Relaxed point defects in Bi2MgO5 (Pbca)

Each is one defect in a periodic cell, named by the atoms that it adds and removes. Nearby atoms may have rearranged, and its site needn't be the most stable one. Unless it was free, the lattice is the bulk crystal's, which may come from another functional.

Bi in place of one O atom (Bi33Mg16O79, charge -3), loosely relaxed in r2SCAN:
128
Lattice="-11.0113 0 0 -5.5056 0 10.1222 0 16.0309 0" pbc="T T T"
O -7.248 8.675 0.007
O -1.214 0.917 0.08
O -9.217 2.191 0.056
O -3.756 2.257 0.054
O -1.491 8.549 0.096
O -7.393 14.114 0.115
O -1.902 13.783 0.204
O -6.544 0.939 0.32
Bi -7.737 6.931 1.123
Mg -5.808 9.479 1.083
Bi -3.26 11.947 1.117
Bi -2.137 6.886 1.175
Bi -0.639 15.135 1.156
Mg -11.176 9.455 1.333
Bi -6.083 15.116 1.325
Bi -4.984 3.945 1.384
Bi -10.46 4.007 1.427
Mg -2.546 1.586 1.504
Bi -8.925 12.061 1.469
O -5.329 13.052 1.521
Mg -8.097 1.57 1.577
O -2.93 5.044 1.859
O -8.453 5.09 1.875
O -7.229 10.58 2.041
O -1.63 10.62 2.046
O -10.711 13.436 2.016
O -6.017 7.769 2.135
O -4.432 10.412 2.242
O -10.393 0.255 2.329
O -11.545 7.768 2.329
O -12.097 2.724 2.353
O -6.57 2.717 2.359
O -7.753 15.849 2.391
O -2.203 15.856 2.363
O -8.796 7.782 2.707
O -10.002 10.678 2.677
O -3.837 2.708 2.763
O -9.307 2.773 2.841
O -3.22 7.696 2.822
O -5.008 15.859 2.877
O -2.774 12.788 3.026
O -5.689 5.127 3.129
O -7.861 12.986 3.136
O -11.233 5.123 3.177
Bi -5.921 11.688 3.292
Mg -3.046 9.573 3.421
Mg -8.571 9.564 3.547
Mg -10.819 1.669 3.635
Bi -11.837 11.837 3.616
Mg -5.261 1.596 3.703
Bi -7.676 3.99 3.723
Bi -2.228 3.986 3.685
Bi -9.179 14.93 3.697
Bi -4.969 6.995 3.814
Bi -10.449 6.983 3.915
Bi -3.334 14.891 3.989
O -9.966 8.81 4.807
O -4.523 8.927 4.752
O -7.203 10.277 4.779
O -12.96 10.407 4.795
O -9.531 0.823 4.935
O -3.734 0.914 4.876
O -6.666 2.172 4.989
O -12.018 2.325 5.107
O -9.248 5.77 5.088
O -3.859 5.802 5.136
O -6.584 7.228 5.121
O -12.102 7.139 5.231
O -7.413 15.216 5.181
O -12.428 15.335 5.305
O -4.977 13.767 5.619
Bi -7.098 13.179 5.716
O -9.65 13.444 5.91
Bi -6.129 9.123 6.139
Bi -7.885 0.984 6.2
Bi -13.206 1.042 6.252
Bi -11.711 8.98 6.326
Bi -10.413 3.988 6.412
Bi -4.97 4.086 6.446
Mg -13.493 6.294 6.458
Mg -8.028 6.475 6.465
Bi -14.291 12.083 6.499
Mg -11.162 14.565 6.706
O -5.287 10.965 6.953
Bi -9.797 11.674 7.035
O -14.063 2.772 7.105
O -8.513 2.766 7.113
O -7.759 8.304 7.134
O -12.056 5.179 7.318
O -6.579 5.345 7.338
Mg -5.182 14.773 7.31
O -6.192 0.454 7.356
O -13.346 7.95 7.397
O -12.559 13.279 7.451
O -14.608 0.052 7.595
O -10.379 7.976 7.718
O -5.071 8.214 7.741
O -7.88 11.23 7.7
O -9.135 16.015 7.685
O -11.92 0.078 7.768
O -14.807 5.281 7.808
O -9.289 5.271 7.796
O -6.912 13.805 7.759
O -13.431 10.676 7.985
O -11.243 2.833 8.167
O -15.182 13.146 8.2
O -5.668 3.096 8.345
O -10.094 13.087 8.588
Mg -13.789 14.65 8.649
Mg -10.73 6.359 8.679
Mg -5.284 6.433 8.652
Bi -13.203 4.005 8.764
Bi -7.717 4.069 8.795
Bi -14.398 8.976 8.826
Bi -6.03 12.017 8.792
Bi -5.031 1.208 8.949
Bi -8.842 8.98 8.9
Mg -8.578 14.458 8.861
Bi -10.494 1.064 9.012
Bi -11.971 12.171 9.377
O -10.544 10.479 9.628
O -15.732 15.242 9.642
O -12.056 5.75 10.012
O -9.306 7.109 10.019
O -14.944 7.204 9.964
O -15.521 10.245 10.024
O -6.442 5.664 10.084
O -9.923 15.368 10.111

Bi in place of one O atom (Bi33Mg16O79, charge +4, atomic moments summing to 0.9 μB), loosely relaxed in r2SCAN:
128
Lattice="-11.0113 0 0 -5.5056 0 10.1222 0 16.0309 0" pbc="T T T"
O -6.509 0.757 0.007
O -4.517 10.224 0.026
O -3.79 2.19 0.119
O -9.946 10.239 0.104
O -7.226 13.786 0.058
O -1.205 0.713 0.197
O -7.152 8.778 0.15
O -1.732 8.909 0.184
O -9.51 2.146 0.692
Bi -10.548 4.447 1.01
Bi -0.63 14.909 1.11
Bi -5.958 15.009 1.114
Mg -7.753 1.506 1.242
Bi -7.671 6.957 1.157
Bi -2.219 7.093 1.216
Bi -4.895 3.909 1.307
Mg -5.782 9.602 1.444
Bi -8.873 11.994 1.411
Bi -3.341 11.978 1.424
Mg -2.577 1.472 1.541
Mg -11.279 9.639 1.452
O -8.456 5.089 1.876
O -3.005 5.231 1.92
O -1.091 2.961 1.957
O -10.844 13.234 2.032
O -5.146 13.395 2.206
O -6.575 2.698 2.289
O -11.532 7.839 2.278
O -6.009 7.775 2.264
O -7.268 10.737 2.282
O -1.737 10.741 2.342
O -7.562 15.866 2.293
O -4.75 0.05 2.492
O -2.016 15.733 2.564
O -10.372 -0.001 2.675
O -4.53 10.713 2.742
O -3.771 2.76 2.789
O -8.755 7.797 2.763
O -3.299 7.883 2.812
O -10.021 10.733 2.767
O -11.12 5.156 3.016
Bi -10.379 2.099 3.203
O -5.725 5.112 3.22
O -2.601 13.072 3.239
O -8.118 13.126 3.305
Mg -5.229 1.628 3.628
Bi -2.204 4.089 3.58
Mg -8.546 9.609 3.59
Bi -7.534 4.097 3.673
Mg -3.056 9.658 3.651
Bi -11.616 11.943 3.757
Bi -6.117 11.938 3.758
Bi -3.608 14.837 3.837
Bi -10.406 6.989 3.864
Bi -4.935 7.013 3.896
Bi -8.665 15.06 3.876
Mg -11.684 15.664 4.124
O -11.986 1.611 4.505
O -8.991 1.039 4.691
O -4.001 0.644 4.916
O -9.941 8.822 4.878
O -4.461 8.85 4.909
O -10.345 14.385 4.912
O -3.691 5.769 5.018
O -12.761 10.243 5.018
O -7.322 10.232 5.039
O -6.355 2.4 5.074
O -9.211 5.772 5.079
O -4.733 13.691 5.129
O -12.036 7.188 5.204
O -6.535 7.214 5.263
O -7.106 15.311 5.27
O -13.014 15.011 5.362
Bi -11.576 9.053 6.232
Bi -13.362 1.036 6.272
Bi -7.537 1.146 6.265
Bi -6.079 9.102 6.263
Bi -8.844 12.01 6.443
Bi -10.399 4.092 6.46
Bi -4.86 4.127 6.456
Mg -13.465 6.459 6.464
Mg -7.987 6.464 6.505
Bi -14.327 12.145 6.494
Mg -5.785 14.492 6.604
O -13.758 3.116 6.681
Mg -11.311 14.434 6.673
O -5.309 10.971 6.896
O -8.394 2.932 7.011
O -10.815 10.884 6.98
O -11.514 0.299 7.232
O -13.2 8.22 7.35
O -5.959 0.316 7.436
O -11.986 5.367 7.362
O -6.522 5.351 7.411
O -7.656 8.197 7.41
O -7.241 13.316 7.351
O -12.757 13.373 7.524
O -8.767 0.198 7.696
O -9.274 5.342 7.783
O -14.734 5.429 7.783
O -10.423 8.185 7.771
O -4.945 8.307 7.844
O -9.996 13.317 7.754
O -4.481 13.399 7.865
O -14.247 0.426 8.131
O -8.068 10.892 8.116
O -13.556 10.922 8.239
O -11.108 2.996 8.269
O -5.475 3.05 8.465
Mg -5.247 6.529 8.605
Mg -8.521 14.43 8.596
Bi -13.133 4.12 8.665
Bi -7.691 4.098 8.738
Mg -10.734 6.458 8.68
Bi -6.086 12.052 8.7
Bi -10.373 1.069 8.828
Bi -11.589 12.026 8.767
Mg -14.025 14.502 8.784
Bi -8.848 9.077 8.907
Bi -14.297 9.077 8.951
Bi -15.979 1.119 9.156
O -9.285 7.207 9.928
O -9.885 15.236 9.851
O -12.007 5.747 10.044
O -14.815 7.194 9.955
O -7.316 13.734 10.036
O -15.472 15.24 10.031
O -6.466 5.902 10.116

O in place of one Mg atom (Bi32Mg15O81, charge +2), loosely relaxed in r2SCAN:
128
Lattice="-11.0113 0 0 -5.5056 0 10.1222 0 16.0309 0" pbc="T T T"
O -9.224 2.223 0.012
O -6.404 5.823 0.011
O -6.731 0.613 0.111
O -1.05 0.832 0.16
O -3.891 2.05 0.154
O -7.101 8.809 0.188
O -7.677 13.502 0.264
O -1.834 9.074 0.366
O -1.092 10.136 0.896
Bi -11.587 15.016 1.139
Bi -7.653 6.95 1.22
Bi -6.199 14.913 1.246
Bi -2.095 6.925 1.296
Bi -3.452 12.111 1.305
Mg -8.006 1.579 1.433
Bi -10.43 3.946 1.39
Bi -4.899 3.94 1.369
Mg -5.723 9.598 1.447
Mg -2.488 1.577 1.463
Bi -8.759 12.048 1.533
O -8.436 5.079 1.846
O -10.659 13.118 1.793
O -2.899 5.09 1.898
O -5.377 13.111 1.931
O -1.8 10.656 2.091
O -7.185 10.794 2.227
O -2.261 15.787 2.232
O -12.032 2.667 2.329
O -6.517 2.679 2.267
O -7.778 15.85 2.339
O -11.567 7.814 2.36
O -6.081 7.879 2.381
O -9.275 2.66 2.738
O -3.352 7.807 2.738
O -4.442 10.74 2.745
O -5.008 15.809 2.729
O -3.77 2.695 2.772
O -8.765 7.746 2.818
O -10.543 15.808 2.785
O -9.759 10.94 3.02
O -5.709 5.139 3.123
O -2.566 13.114 3.086
O -11.171 5.073 3.176
O -7.969 13.224 3.155
Mg -10.761 1.591 3.618
Mg -5.25 1.57 3.594
Mg -3.027 9.54 3.61
Bi -7.669 3.936 3.65
Bi -2.156 3.935 3.702
Mg -8.532 9.516 3.656
Bi -11.497 12.03 3.656
Bi -6.04 11.933 3.756
Bi -3.359 14.967 3.837
Bi -10.454 6.94 3.888
Bi -4.936 6.948 3.897
Bi -8.897 15.009 3.908
O -9.395 0.781 4.942
O -3.84 0.77 4.866
O -9.981 8.802 4.904
O -4.396 8.8 4.929
O -12.714 10.288 4.883
O -10.195 13.695 4.926
O -12.049 2.177 5.01
O -6.574 2.155 4.961
O -7.198 10.174 4.956
O -4.601 13.785 5.031
O -3.737 5.782 5.112
O -9.278 5.806 5.174
O -12.107 7.208 5.22
O -12.787 15.147 5.232
O -6.507 7.205 5.319
O -7.324 15.165 5.306
Bi -13.23 1.01 6.238
Bi -11.649 9.057 6.21
Bi -7.725 1.041 6.28
Bi -6.015 9.076 6.271
Bi -8.777 12.047 6.387
Bi -14.331 12.138 6.394
Bi -10.391 4.029 6.482
Bi -4.91 4.07 6.457
Mg -13.452 6.378 6.507
Mg -7.978 6.439 6.545
Mg -11.319 14.409 6.47
Mg -5.795 14.449 6.504
O -10.746 10.864 6.928
O -5.293 10.984 6.862
O -13.973 2.857 7.004
O -8.417 2.884 7.027
O -11.572 0.158 7.311
O -6.067 0.199 7.352
O -11.991 5.291 7.397
O -6.504 5.334 7.417
O -13.228 8.149 7.359
O -7.663 8.232 7.405
O -7.228 13.316 7.386
O -12.757 13.378 7.463
O -9.979 13.302 7.677
O -14.334 0.14 7.809
O -14.765 5.332 7.812
O -10.498 8.196 7.805
O -4.491 13.341 7.787
O -8.828 0.164 7.881
O -9.25 5.301 7.856
O -13.337 10.745 7.901
O -4.996 8.43 8.032
O -5.687 2.907 8.221
O -8.066 10.926 8.169
O -11.219 2.826 8.253
Bi -11.552 11.995 8.646
Mg -8.558 14.387 8.645
Mg -10.697 6.427 8.695
Mg -5.166 6.504 8.697
Bi -6.049 12.055 8.737
Mg -14.084 14.397 8.734
Bi -13.16 4.027 8.752
Bi -7.624 4.078 8.783
Bi -8.92 9.13 8.841
Bi -4.924 1.068 8.911
Bi -10.518 0.946 8.951
Bi -14.189 9.124 8.973
O -9.122 7.299 9.928
O -10.186 14.986 9.872
O -15.466 15.257 9.946
O -14.746 7.29 9.955
O -6.439 5.863 10.074
O -10.086 10.296 10.104
O -14.992 10.869 10.069
O -7.258 13.789 10.075

O in place of one Mg atom (Bi32Mg15O81, charge +4), loosely relaxed in r2SCAN:
128
Lattice="-11.0113 0 0 -5.5056 0 10.1222 0 16.0309 0" pbc="T T T"
O -6.821 0.586 0.099
O -1.097 0.807 0.143
O -9.317 2.255 0.087
O -6.355 5.772 0.078
O -4.007 2.032 0.24
O -7.073 8.783 0.214
O -7.685 13.509 0.268
O -1.794 9.079 0.351
O -1.059 10.125 0.917
Bi -11.601 14.993 1.146
Bi -2.039 6.951 1.234
Bi -4.978 3.938 1.323
Bi -7.638 6.948 1.253
Bi -3.438 12.088 1.336
Bi -6.23 14.898 1.263
Mg -2.529 1.526 1.416
Bi -10.395 3.94 1.372
Mg -8.051 1.567 1.45
Mg -5.7 9.587 1.464
Bi -8.751 12.048 1.532
O -10.656 13.118 1.797
O -8.453 5.078 1.879
O -2.925 5.108 1.862
O -5.355 13.121 1.956
O -1.785 10.622 2.109
O -12.087 2.687 2.223
O -7.171 10.797 2.224
O -2.259 15.792 2.248
O -6.547 2.693 2.264
O -11.413 7.713 2.257
O -6.003 7.825 2.377
O -7.751 15.886 2.399
O -3.252 7.777 2.737
O -4.991 15.842 2.688
O -9.316 2.678 2.792
O -3.781 2.757 2.846
O -4.433 10.714 2.796
O -10.547 15.858 2.751
O -8.703 7.714 2.898
O -9.745 10.935 3.015
O -2.549 13.121 3.114
O -7.978 13.245 3.143
O -5.66 5.08 3.168
O -11.348 5.027 3.316
Bi -2.186 3.977 3.535
Mg -10.831 1.618 3.628
Mg -5.316 1.558 3.607
Mg -2.995 9.523 3.635
Bi -7.703 3.919 3.701
Mg -8.521 9.521 3.669
Bi -11.483 12.032 3.656
Bi -4.835 6.867 3.842
Bi -6.04 11.92 3.766
Bi -3.381 14.969 3.825
Bi -10.459 6.984 3.942
Bi -8.939 15.015 3.893
O -3.295 5.39 4.802
O -3.934 0.765 4.882
O -12.285 2.438 4.877
O -9.982 8.836 4.93
O -7.048 10.044 4.869
O -12.715 10.321 4.906
O -10.24 13.712 4.911
O -9.485 0.785 4.961
O -6.651 2.148 4.957
O -4.215 8.593 4.996
O -4.598 13.796 5.043
O -9.301 5.79 5.185
O -12.135 7.297 5.188
O -12.775 15.282 5.187
O -7.398 15.164 5.338
O -6.288 7.012 5.398
Bi -13.339 1.067 6.217
Bi -7.8 1.033 6.296
Bi -5.927 9.001 6.26
Bi -11.662 9.113 6.253
Mg -13.409 6.353 6.42
Bi -8.767 12.095 6.38
Bi -14.317 12.153 6.398
Bi -10.403 4.035 6.526
Bi -4.984 4.025 6.479
Mg -11.331 14.494 6.453
Mg -5.804 14.472 6.508
Mg -7.963 6.416 6.555
O -5.25 10.944 6.837
O -10.699 10.896 6.938
O -14.04 2.876 7.038
O -8.434 2.895 7.047
O -11.586 0.323 7.208
O -7.639 8.229 7.348
O -6.115 0.225 7.357
O -11.991 5.334 7.412
O -13.208 8.106 7.37
O -7.216 13.327 7.4
O -6.539 5.304 7.467
O -12.745 13.43 7.459
O -9.964 13.35 7.646
O -14.797 5.407 7.65
O -14.365 0.165 7.821
O -10.493 8.211 7.812
O -4.486 13.342 7.788
O -8.89 0.2 7.924
O -9.267 5.303 7.874
O -13.254 10.709 7.868
O -4.984 8.434 8.076
O -8.052 10.939 8.149
O -5.685 2.928 8.246
O -11.267 2.906 8.363
Bi -11.527 12.046 8.633
Bi -13.203 4.113 8.732
Mg -10.703 6.451 8.719
Mg -5.154 6.497 8.681
Bi -6.033 12.04 8.72
Mg -14.096 14.413 8.745
Mg -8.561 14.413 8.66
Bi -7.654 4.068 8.814
Bi -8.898 9.146 8.808
Bi -4.962 1.062 8.924
Bi -10.608 0.961 8.973
Bi -14.145 9.11 8.977
O -10.261 14.99 9.843
O -14.687 7.237 9.936
O -9.067 7.298 9.889
O -14.947 10.866 10.04
O -15.478 15.273 9.959
O -6.386 5.801 10.095
O -10.051 10.285 10.116
O -7.286 13.772 10.097

O in place of one Mg atom (Bi32Mg15O81, charge -2), loosely relaxed in r2SCAN:
128
Lattice="-11.0113 0 0 -5.5056 0 10.1222 0 16.0309 0" pbc="T T T"
O -9.231 2.206 0.049
O -3.738 2.198 0.068
O -7.157 8.804 0.144
O -4.564 10.277 0.067
O -6.55 0.823 0.181
O -1.049 0.831 0.189
O -1.103 10.005 0.277
Bi -7.674 6.992 1.19
Bi -2.156 7.004 1.196
Bi -11.634 14.99 1.2
Bi -6.115 14.978 1.193
Mg -7.958 1.621 1.449
Bi -10.41 3.993 1.399
Bi -4.874 3.995 1.397
Bi -3.325 11.948 1.408
Mg -2.468 1.608 1.465
Mg -5.812 9.617 1.465
Bi -8.916 12.005 1.457
O -8.43 5.13 1.905
O -2.889 5.128 1.92
O -5.347 13.148 1.904
O -10.93 13.163 1.948
O -11.492 7.738 2.248
O -12.013 2.705 2.317
O -6.5 2.733 2.311
O -6.019 7.814 2.293
O -7.273 10.726 2.309
O -7.717 15.894 2.303
O -2.209 15.888 2.336
O -1.903 10.777 2.512
O -9.248 2.715 2.74
O -10.462 15.866 2.746
O -4.974 15.877 2.738
O -3.75 2.716 2.762
O -8.734 7.793 2.832
O -3.295 7.821 2.836
O -4.56 10.703 2.76
O -9.864 10.961 3.043
O -2.651 13.21 3.148
O -7.984 13.27 3.147
O -11.14 5.046 3.216
O -5.666 5.129 3.168
Mg -10.721 1.606 3.6
Mg -5.225 1.612 3.606
Bi -7.652 3.993 3.679
Bi -2.13 3.977 3.692
Mg -8.587 9.604 3.652
Mg -3.074 9.616 3.669
Bi -11.648 11.961 3.721
Bi -6.12 11.986 3.677
Bi -10.458 6.978 3.871
Bi -4.924 6.984 3.912
Bi -8.831 15.032 3.887
Bi -3.373 15.008 3.883
O -3.804 0.843 4.891
O -9.288 0.867 4.881
O -10.019 8.807 4.909
O -4.474 8.844 4.944
O -11.981 2.2 5.015
O -6.475 2.227 5.016
O -7.287 10.224 5.029
O -9.272 5.805 5.138
O -12.781 10.22 5.079
O -10.012 13.882 5.123
O -4.578 13.858 5.115
O -3.763 5.775 5.154
O -12.108 7.141 5.223
O -7.198 15.258 5.247
O -6.548 7.179 5.25
O -12.745 15.212 5.252
Bi -13.174 1.028 6.247
Bi -7.662 1.05 6.256
Bi -11.664 8.991 6.272
Bi -6.114 9.054 6.277
Bi -10.374 4.024 6.438
Bi -4.893 4.021 6.437
Bi -14.396 12.046 6.406
Bi -8.83 12.059 6.418
Mg -13.46 6.331 6.524
Mg -7.982 6.407 6.514
Mg -11.313 14.422 6.508
Mg -5.814 14.417 6.547
O -13.914 2.866 6.982
O -8.404 2.876 6.989
O -5.324 10.877 7.014
O -10.608 10.623 7.211
O -7.802 8.221 7.278
O -12.767 13.285 7.336
O -11.548 0.17 7.369
O -6.038 0.184 7.38
O -11.992 5.245 7.394
O -6.494 5.288 7.356
O -13.277 8.082 7.371
O -7.283 13.325 7.364
O -10.55 7.994 7.749
O -14.298 0.182 7.835
O -8.796 0.175 7.825
O -14.753 5.255 7.838
O -9.234 5.262 7.836
O -10.048 13.277 7.794
O -4.49 13.294 7.804
O -5.01 8.208 7.87
O -13.371 10.731 7.91
O -8.044 10.927 8.148
O -11.166 2.853 8.213
O -5.663 2.864 8.217
Mg -10.696 6.323 8.733
Mg -5.185 6.409 8.679
Bi -11.65 12.023 8.748
Mg -14.073 14.414 8.658
Mg -8.575 14.4 8.655
Bi -13.142 3.998 8.769
Bi -7.606 4.054 8.777
Bi -9.072 9.128 8.752
Bi -6.115 11.984 8.811
Bi -14.31 9.072 8.915
Bi -10.423 1.019 8.955
Bi -4.921 1.022 8.963
O -14.776 7.201 9.933
O -9.282 7.248 9.92
O -15.499 15.19 9.948
O -9.988 15.191 9.94
O -6.488 5.788 10.025
O -7.167 8.863 9.952
O -15.211 10.547 9.98
O -12.781 13.84 10.034
O -11.986 5.764 10.114
O -7.328 13.843 10.087

O in place of one Mg atom (Bi32Mg15O81, charge +1, atomic moments summing to 0.9 μB), loosely relaxed in r2SCAN:
128
Lattice="-11.0113 0 0 -5.5056 0 10.1222 0 16.0309 0" pbc="T T T"
O -9.235 2.209 0.031
O -6.412 5.812 0.009
O -6.644 0.73 0.141
O -3.822 2.115 0.112
O -7.488 13.676 0.123
O -1.056 0.821 0.167
O -7.136 8.807 0.186
O -1.866 9.089 0.391
O -1.122 10.146 0.929
Bi -7.663 6.957 1.211
Bi -11.604 15.001 1.154
Bi -6.174 14.953 1.206
Bi -2.102 6.934 1.29
Bi -3.461 12.12 1.322
Mg -7.988 1.602 1.443
Bi -10.42 3.956 1.394
Bi -4.895 3.95 1.374
Mg -2.48 1.584 1.462
Mg -5.752 9.597 1.453
Bi -8.792 12.008 1.465
O -10.777 13.134 1.849
O -8.429 5.09 1.869
O -2.898 5.094 1.904
O -5.361 13.134 1.934
O -1.822 10.654 2.129
O -12.023 2.677 2.324
O -6.51 2.699 2.29
O -11.559 7.8 2.348
O -7.2 10.742 2.284
O -2.242 15.815 2.268
O -7.745 15.878 2.33
O -6.067 7.854 2.359
O -9.265 2.681 2.749
O -4.457 10.737 2.74
O -4.994 15.822 2.728
O -3.762 2.695 2.768
O -8.767 7.765 2.815
O -3.34 7.799 2.76
O -10.505 15.828 2.756
O -9.79 10.954 3.039
O -5.695 5.132 3.139
O -2.592 13.128 3.095
O -7.961 13.231 3.142
O -11.165 5.074 3.184
Mg -10.745 1.586 3.609
Mg -5.241 1.576 3.595
Mg -3.048 9.548 3.614
Bi -2.149 3.933 3.704
Bi -7.661 3.955 3.668
Mg -8.547 9.545 3.658
Bi -6.067 11.946 3.731
Bi -11.485 12.064 3.686
Bi -3.359 14.975 3.849
Bi -10.451 6.95 3.891
Bi -4.944 6.953 3.904
Bi -8.87 15.002 3.878
O -9.371 0.779 4.925
O -3.831 0.784 4.876
O -9.983 8.797 4.916
O -4.431 8.812 4.919
O -12.745 10.27 4.911
O -10.176 13.714 4.93
O -12.03 2.18 5.002
O -6.548 2.165 4.973
O -7.241 10.19 5.006
O -3.749 5.782 5.119
O -4.58 13.803 5.063
O -9.275 5.81 5.175
O -12.105 7.198 5.223
O -12.763 15.17 5.221
O -6.537 7.2 5.305
O -7.304 15.169 5.299
Bi -13.211 1.013 6.237
Bi -11.658 9.058 6.215
Bi -7.707 1.035 6.266
Bi -6.048 9.061 6.276
Bi -14.353 12.087 6.389
Bi -8.777 12.052 6.395
Bi -10.383 4.035 6.466
Bi -4.905 4.044 6.453
Mg -13.454 6.359 6.502
Mg -11.308 14.415 6.462
Mg -5.793 14.436 6.517
Mg -7.98 6.433 6.553
O -10.724 10.849 6.938
O -5.306 10.937 6.928
O -13.95 2.86 6.993
O -8.412 2.881 7.01
O -11.564 0.156 7.329
O -6.057 0.192 7.355
O -11.99 5.285 7.394
O -6.5 5.315 7.405
O -13.232 8.118 7.353
O -7.7 8.228 7.415
O -12.761 13.345 7.384
O -7.225 13.314 7.394
O -9.987 13.311 7.695
O -14.321 0.156 7.814
O -14.758 5.302 7.812
O -10.522 8.188 7.817
O -4.478 13.309 7.801
O -8.813 0.171 7.858
O -9.25 5.297 7.857
O -13.325 10.724 7.893
O -4.994 8.324 7.957
O -11.197 2.842 8.232
O -5.679 2.889 8.222
O -8.071 10.924 8.187
Bi -11.581 12.004 8.644
Mg -8.558 14.399 8.648
Mg -10.704 6.417 8.696
Mg -5.171 6.458 8.686
Mg -14.062 14.411 8.693
Bi -13.149 4.015 8.753
Bi -7.626 4.059 8.777
Bi -6.053 12.046 8.764
Bi -10.479 0.981 8.947
Bi -4.927 1.046 8.929
Bi -14.228 9.083 8.939
Bi -8.949 9.133 8.851
O -14.755 7.244 9.941
O -9.139 7.298 9.935
O -10.106 15.072 9.893
O -15.489 15.216 9.93
O -15.154 10.653 10.004
O -6.457 5.857 10.069
O -10.121 10.301 10.099
O -7.296 13.801 10.085

O in place of one Mg atom (Bi32Mg15O81, charge +5, atomic moments summing to 0.9 μB), loosely relaxed in r2SCAN:
128
Lattice="-11.0113 0 0 -5.5056 0 10.1222 0 16.0309 0" pbc="T T T"
O -0.837 5.79 0.007
O -4.451 10.308 0.039
O -1.859 13.706 0.042
O -6.837 0.586 0.085
O -1.14 0.771 0.127
O -9.347 2.227 0.095
O -6.353 5.778 0.076
O -4.022 2.023 0.249
O -7.047 8.786 0.203
O -1.688 9.076 0.317
O -7.682 13.519 0.265
O -1.016 10.104 0.909
Bi -7.631 6.949 1.248
Bi -11.626 14.982 1.152
Bi -4.986 3.928 1.325
Bi -2.029 6.909 1.258
Bi -6.235 14.918 1.255
Mg -2.536 1.527 1.418
Mg -8.054 1.571 1.446
Bi -10.396 3.929 1.355
Bi -3.469 12.124 1.38
Mg -5.685 9.595 1.461
Bi -8.742 12.053 1.522
O -10.673 13.119 1.809
O -8.465 5.1 1.879
O -2.93 5.095 1.854
O -5.348 13.12 1.935
O -1.734 10.608 2.015
O -12.094 2.679 2.223
O -7.154 10.808 2.217
O -6.552 2.692 2.261
O -11.428 7.75 2.273
O -2.275 15.792 2.259
O -5.998 7.838 2.371
O -7.763 15.887 2.388
O -3.252 7.778 2.726
O -10.559 15.845 2.746
O -5.016 15.831 2.711
O -9.323 2.673 2.796
O -4.412 10.716 2.816
O -3.79 2.756 2.852
O -8.703 7.728 2.883
O -9.729 10.959 3.04
O -2.549 13.127 3.112
O -5.667 5.087 3.164
O -7.969 13.251 3.154
O -11.339 5.031 3.295
Mg -10.841 1.612 3.622
Mg -5.325 1.565 3.615
Bi -2.19 3.972 3.553
Bi -7.716 3.918 3.703
Mg -8.521 9.522 3.676
Mg -3 9.506 3.65
Bi -11.442 12.089 3.705
Bi -4.84 6.865 3.827
Bi -6.053 11.904 3.785
Bi -3.39 14.98 3.845
Bi -10.444 6.969 3.929
Bi -8.943 15.016 3.887
O -3.283 5.377 4.81
O -3.949 0.765 4.893
O -12.287 2.43 4.882
O -9.953 8.811 4.94
O -7.025 10.044 4.856
O -12.679 10.309 4.862
O -10.266 13.705 4.897
O -9.507 0.766 4.966
O -6.682 2.133 4.951
O -4.205 8.577 4.999
O -4.599 13.797 5.047
O -9.282 5.774 5.162
O -12.106 7.278 5.197
O -12.783 15.288 5.195
O -6.287 7.019 5.392
O -7.427 15.143 5.352
Bi -13.353 1.077 6.227
Bi -11.64 9.106 6.227
Bi -7.82 1.028 6.298
Bi -5.91 8.996 6.258
Mg -13.398 6.356 6.432
Bi -14.313 12.145 6.388
Bi -8.755 12.108 6.398
Bi -10.414 4.044 6.526
Bi -4.986 4.036 6.487
Mg -7.957 6.412 6.545
Mg -11.336 14.509 6.46
Mg -5.814 14.473 6.506
O -5.258 10.949 6.842
O -10.705 10.906 6.924
O -14.046 2.882 7.052
O -8.447 2.894 7.054
O -11.604 0.33 7.216
O -6.13 0.225 7.344
O -7.629 8.232 7.335
O -11.99 5.338 7.425
O -13.186 8.127 7.359
O -7.208 13.335 7.437
O -6.541 5.315 7.484
O -12.748 13.435 7.455
O -9.963 13.359 7.638
O -14.793 5.413 7.653
O -14.387 0.171 7.821
O -10.497 8.23 7.831
O -4.485 13.333 7.778
O -8.911 0.196 7.923
O -9.268 5.317 7.862
O -13.274 10.73 7.859
O -4.967 8.431 8.067
O -8.043 10.942 8.145
O -5.699 2.925 8.241
O -11.268 2.914 8.36
Bi -11.54 12.049 8.618
Bi -13.202 4.117 8.74
Mg -10.7 6.454 8.715
Mg -5.145 6.501 8.686
Bi -6.01 12.033 8.705
Mg -14.108 14.416 8.731
Mg -8.575 14.415 8.676
Bi -7.669 4.065 8.8
Bi -8.884 9.142 8.786
Bi -4.989 1.05 8.921
Bi -10.62 0.971 8.971
Bi -14.121 9.116 8.968
O -10.267 14.994 9.847
O -14.682 7.261 9.935
O -9.012 7.313 9.883
O -15.528 15.235 9.933
O -14.944 10.868 10.031
